Relaxed point defects in HgCd2S3 (Cc)

Each is one defect in a periodic cell, named by the atoms that it adds and removes. Nearby atoms may have rearranged, and its site needn't be the most stable one. Unless it was free, the lattice is the bulk crystal's, which may come from another functional.

Ag in place of one Cd atom (AgCd15Hg8S24, charge +1), loosely relaxed in r2SCAN+rVV10:
48
Lattice="5.9931 -6.2182 -6.7756 5.9931 6.2182 -6.7756 8.3714 -6.2182 6.7745" pbc="T T T"
Hg 10.645 -1.113 -9.952
S 13.082 -1.21 -9.356
S 9.526 1.064 -9.351
S 9.46 -3.239 -9.233
Cd 13.241 -0.892 -6.892
Hg 13.266 -5.152 -6.841
Cd 6.071 -1.048 -6.801
Hg 9.535 1.044 -6.786
Cd 6.053 3.15 -6.791
Cd 9.79 -3.102 -6.725
S 15.687 -5.181 -5.981
S 12.198 -3.013 -6.038
S 8.45 -1.097 -5.983
S 8.441 3.19 -5.992
S 11.968 1.041 -5.934
S 9.184 -5.178 -5.276
Cd 11.909 -3.111 -3.557
Hg 11.918 -7.271 -3.547
S 10.347 -5.18 -3.502
Cd 15.539 -5.198 -3.468
Cd 8.425 3.105 -3.469
Hg 8.406 -1.034 -3.416
Cd 11.938 1.03 -3.416
Cd 15.45 -9.256 -3.312
Cd 4.681 -3.034 -3.304
Cd 4.837 1.025 -3.32
Ag 7.63 -5.179 -3.093
S 10.789 -9.315 -2.558
S 7.058 -2.95 -2.554
S 10.817 -1.071 -2.56
S 7.235 1.064 -2.614
S 14.269 -7.18 -2.54
S 14.229 -3.237 -2.532
S 3.495 -0.951 -2.47
Cd 7.252 -3.236 -0.088
Hg 13.777 -11.407 -0.04
Cd 10.768 -9.268 -0.033
Cd 10.788 -1.085 -0.037
Cd 3.809 -1.033 0.043
Hg 10.87 -5.2 0.633
S 6.22 -1.093 0.716
S 13.147 -9.221 0.906
S 9.569 -7.263 0.91
S 13.315 -5.175 0.888
S 9.591 -3.105 0.898
S 13.148 -1.124 0.943
Hg 9.428 -7.363 3.536
S 8.336 -5.166 4.281

Ag in place of one Cd atom (AgCd15Hg8S24, charge +3), relaxed in r2SCAN+rVV10:
48
Lattice="5.9931 -6.2182 -6.7756 5.9931 6.2182 -6.7756 8.3714 -6.2182 6.7745" pbc="T T T"
Hg 10.41 -0.925 -10.385
S 9.711 -3.087 -9.365
S 13.313 -1.08 -9.278
S 9.616 1.093 -9.245
Cd 9.665 -3.017 -6.856
Cd 5.983 -1.019 -6.757
Hg 13.351 -5.184 -6.722
Cd 13.154 -1.015 -6.7
Hg 9.618 1.029 -6.671
Cd 5.998 3.079 -6.726
S 8.496 -5.169 -6.18
S 12.014 -3.15 -5.961
S 8.388 -1.057 -5.957
S 8.394 3.116 -5.951
S 15.714 -5.2 -5.915
S 12.021 1.043 -5.869
Ag 7.93 -4.329 -4.089
Hg 12.249 -7.715 -3.568
Cd 12.255 -2.685 -3.559
Cd 8.454 2.993 -3.474
Cd 15.622 -5.177 -3.41
Cd 4.719 -3.057 -3.361
Hg 8.334 -0.991 -3.433
Cd 4.866 1.026 -3.395
Cd 15.654 -9.281 -3.313
Cd 11.965 1.038 -3.332
S 8.879 -6.054 -2.757
S 10.763 -9.341 -2.466
S 14.435 -7.211 -2.505
S 14.399 -3.184 -2.483
S 3.636 -0.976 -2.501
S 10.75 -1.039 -2.546
S 7.218 1.065 -2.498
S 7.097 -2.968 -2.406
Hg 14.395 -11.295 -0.098
Cd 3.67 -1.117 0.025
Cd 10.891 -1.022 -0.04
Cd 10.861 -9.327 0.061
Cd 7.269 -3.159 0.107
Hg 10.678 -5.216 0.591
S 13.168 -5.186 0.845
S 6.057 -1.021 0.803
S 13.289 -0.994 0.758
S 13.23 -9.298 0.898
S 9.55 -7.352 0.906
S 9.646 -3.01 0.895
Hg 9.599 -7.291 3.539
S 8.403 -5.139 4.151

Ag in place of one Cd atom (AgCd15Hg8S24, charge +2, atomic moments summing to 0.7 μB), loosely relaxed in r2SCAN+rVV10:
48
Lattice="5.9931 -6.2182 -6.7756 5.9931 6.2182 -6.7756 8.3714 -6.2182 6.7745" pbc="T T T"
Hg 10.622 -1.157 -9.975
S 13.102 -1.168 -9.411
S 9.563 1.057 -9.362
S 9.462 -3.254 -9.19
Cd 13.23 -0.896 -6.91
Hg 13.312 -5.152 -6.815
Cd 6.025 -1.034 -6.809
Hg 9.553 1.052 -6.819
Cd 9.732 -3.035 -6.682
S 12.154 -3.018 -6.082
S 15.696 -5.188 -5.973
S 8.4 -1.056 -5.961
S 11.97 1.05 -5.96
S 8.39 3.153 -5.966
S 9.268 -5.179 -5.043
Hg 12.005 -7.428 -3.567
Cd 11.978 -3.025 -3.578
Cd 15.567 -5.193 -3.46
Cd 8.423 3.081 -3.454
S 10.55 -5.199 -3.43
Hg 8.434 -0.951 -3.413
Cd 11.952 1.024 -3.436
Cd 15.472 -9.27 -3.325
Ag 7.519 -5.153 -3.266
Cd 4.662 -3.005 -3.307
Cd 4.819 1.015 -3.318
S 7.087 -2.937 -2.617
S 10.817 -1.058 -2.556
S 7.206 1.077 -2.581
S 10.776 -9.35 -2.546
S 14.311 -7.186 -2.546
S 14.262 -3.231 -2.538
S 3.485 -0.943 -2.43
Hg 13.749 -11.406 -0.057
Cd 7.251 -3.223 -0.114
Cd 10.77 -9.267 -0.018
Cd 14.381 -3.084 -0.026
Cd 10.789 -1.094 -0.031
Cd 3.752 -1.104 0.078
Hg 10.836 -5.21 0.62
S 6.175 -1.086 0.683
S 13.146 -9.224 0.912
S 9.543 -7.276 0.904
S 13.277 -5.176 0.898
S 9.573 -3.101 0.888
S 13.147 -1.122 0.945
Hg 9.432 -7.344 3.529
S 8.335 -5.162 4.277

Ag in place of one Cd atom (AgCd31Hg16S48, charge -1), relaxed in r2SCAN+rVV10:
96
Lattice="14.3645 0 -0.0011 -2.402 12.4365 6.7753 -2.402 -12.4365 6.7753" pbc="T T T"
S 5.965 -1.052 0.837
S 13.17 -1.05 0.845
S 2.393 1.031 0.86
S 9.588 1.042 0.858
Cd -1.2 -5.187 3.39
Cd 5.973 -5.19 3.39
Cd 2.383 -3.105 3.397
Cd 9.579 -3.111 3.398
Hg 5.981 -1.042 3.397
Hg 13.111 -0.999 3.423
Cd 2.369 1.045 3.399
Cd 9.589 1.036 3.401
Ag -1.19 3.136 3.383
Cd 5.993 3.119 3.397
Hg 9.65 5.2 3.439
Hg 2.366 5.095 3.456
S 11.992 -7.258 4.24
S 1.187 -5.171 4.238
S 8.361 -5.17 4.232
S 4.769 -3.134 4.247
S 1.195 -1.045 4.242
S 8.387 -1.041 4.245
S 4.779 1.048 4.221
S 11.963 1.082 4.202
S 8.372 3.102 4.237
S 1.194 7.263 4.217
S 8.353 7.284 4.224
S 4.791 -7.255 4.256
S 11.957 -3.144 4.252
S 1.166 3.063 4.26
S 4.811 5.192 4.251
S 12.005 5.181 4.259
Hg 11.944 1.016 6.703
Hg 4.782 -11.393 6.791
Hg 11.911 -11.327 6.812
Cd 1.171 -9.331 6.793
Cd 8.394 -9.319 6.782
Cd 11.951 -7.278 6.779
Cd 4.769 -7.248 6.788
Hg 1.166 -5.193 6.799
Hg 8.37 -5.198 6.799
Cd -2.405 -3.119 6.782
Cd 4.78 -3.106 6.778
Cd 1.173 -1.017 6.767
Cd 8.368 -1.037 6.775
Hg 4.777 1.053 6.776
Cd 1.188 3.093 6.758
Cd 8.392 3.108 6.767
Cd 4.782 5.187 6.78
Cd 11.949 5.186 6.757
Hg 1.174 7.249 6.768
Hg 8.375 7.271 6.778
Cd -2.4 9.33 6.781
Cd 4.779 9.324 6.782
Cd 1.168 11.408 6.781
Cd 8.382 11.413 6.786
S 3.562 -9.307 7.636
S 10.74 -9.287 7.646
S -0.023 -7.268 7.643
S 7.148 -7.271 7.632
S 3.589 -5.172 7.632
S 10.782 -5.186 7.636
S -0.018 -3.082 7.635
S 7.159 -3.09 7.635
S 10.75 -1.063 7.625
S 3.567 -1.045 7.612
S -0.016 1.036 7.641
S 7.191 1.039 7.629
S 3.572 3.134 7.644
S 10.769 3.115 7.633
S -0.02 5.162 7.619
S 7.174 5.171 7.615
S 3.591 7.255 7.636
S 10.779 7.262 7.641
S -0.016 9.34 7.641
S 7.16 9.357 7.639
Cd 3.569 -5.177 10.162
Cd 10.75 -5.207 10.176
Cd -0.014 -3.11 10.165
Cd 7.176 -3.101 10.17
Hg 3.577 -1.034 10.169
Hg 10.752 -1.039 10.177
Cd -0.033 1.029 10.161
Cd 7.174 1.039 10.161
Cd -3.601 3.101 10.156
Cd 3.574 3.112 10.17
Hg -0.021 5.173 10.164
Hg 7.178 5.175 10.176
S 2.368 -3.12 11.025
S 9.556 -3.129 11.025
S -1.198 -1.044 11.028
S 5.986 -1.029 11.024
S 9.558 1.046 11.005
S 2.358 1.051 11.004
S -1.222 3.088 11.034
S 5.955 3.09 11.015
